Relaxed surfaces of AlCu9 (Pmmn)

Miller indices refer to the conventional cell with roughly a = 2.6 Å, b = 3.6 Å, c = 25.6 Å. A slab's termination, or an adsorbate's site, needn't be the most stable one. Unless it was free, the lattice is the bulk crystal's, which may come from another functional.

A (001) slab with AlCu7 beyond the crystal's formula (8 Al and 70 Cu atoms), relaxed in r2SCAN:
78
Lattice="2.5971 0 0 0 7.0997 0 0 0 63.6982" pbc="T T F"
Al 1.948 2.664 7.075
Cu 0.649 0.897 8.297
Cu 0.649 4.431 8.296
Al 1.948 6.214 9.505
Cu 1.948 2.664 9.65
Cu 0.649 0.891 10.875
Cu 0.649 4.437 10.875
Cu 1.948 6.214 12.131
Cu 1.948 2.664 12.153
Cu 0.649 0.887 13.402
Cu 0.649 4.44 13.402
Cu 1.948 2.664 14.665
Cu 1.948 6.214 14.656
Cu 0.649 0.887 15.919
Cu 0.649 4.44 15.92
Cu 1.948 2.664 17.179
Cu 1.948 6.214 17.179
Cu 0.649 0.889 18.436
Cu 0.649 4.438 18.436
Cu 1.948 2.663 19.694
Cu 1.948 6.213 19.695
Cu 0.649 0.888 20.952
Cu 0.649 4.438 20.952
Cu 1.948 2.663 22.21
Cu 1.948 6.213 22.211
Cu 0.649 0.887 23.468
Cu 0.649 4.439 23.468
Cu 1.948 2.663 24.726
Cu 1.948 6.213 24.728
Cu 0.649 0.889 25.984
Cu 0.649 4.437 25.984
Cu 1.948 2.663 27.246
Cu 1.948 6.213 27.247
Cu 0.649 0.888 28.494
Cu 0.649 4.438 28.494
Cu 1.948 2.662 29.81
Cu 1.948 6.213 29.81
Al 0.649 0.888 31.033
Al 0.649 4.437 31.032
Al 1.948 2.662 32.666
Al 1.948 6.212 32.666
Cu 0.649 0.887 33.888
Cu 0.649 4.437 33.888
Cu 1.948 2.662 35.204
Cu 1.948 6.212 35.205
Cu 0.649 0.887 36.451
Cu 0.649 4.437 36.452
Cu 1.948 2.662 37.714
Cu 1.948 6.211 37.714
Cu 0.649 0.887 38.97
Cu 0.649 4.437 38.973
Cu 1.948 2.661 40.231
Cu 1.948 6.212 40.231
Cu 0.649 0.887 41.488
Cu 0.649 4.437 41.488
Cu 1.948 2.661 42.746
Cu 1.948 6.211 42.746
Cu 0.649 0.886 44.003
Cu 0.649 4.436 44.004
Cu 1.948 2.662 45.262
Cu 1.948 6.211 45.262
Cu 0.649 0.886 46.52
Cu 0.649 4.436 46.519
Cu 1.948 2.659 47.779
Cu 1.948 6.213 47.779
Cu 0.649 0.886 49.042
Cu 0.649 4.436 49.033
Cu 1.948 2.659 50.296
Cu 1.948 6.212 50.296
Cu 0.649 4.436 51.545
Cu 0.649 0.886 51.567
Cu 1.948 2.663 52.823
Cu 1.948 6.209 52.823
Cu 0.649 4.436 54.049
Al 0.649 0.886 54.193
Cu 1.948 2.669 55.402
Cu 1.948 6.203 55.401
Al 0.649 4.436 56.624

A (001) slab (2 Al and 18 Cu atoms), relaxed in r2SCAN:
20
Lattice="2.5971 0 0 0 3.5499 0 0 0 38.1023" pbc="T T F"
Al 1.948 2.662 7.032
Cu 0.649 0.887 8.294
Cu 1.948 2.662 9.621
Cu 0.649 0.887 10.869
Cu 1.948 2.662 12.128
Cu 0.649 0.887 13.391
Cu 1.948 2.662 14.645
Cu 0.649 0.887 15.907
Cu 1.948 2.662 17.161
Cu 0.649 0.887 18.424
Cu 1.948 2.662 19.679
Cu 0.649 0.887 20.941
Cu 1.948 2.662 22.195
Cu 0.649 0.887 23.457
Cu 1.948 2.662 24.711
Cu 0.649 0.887 25.975
Cu 1.948 2.662 27.234
Cu 0.649 0.887 28.482
Cu 1.948 2.662 29.809
Al 0.649 0.887 31.07
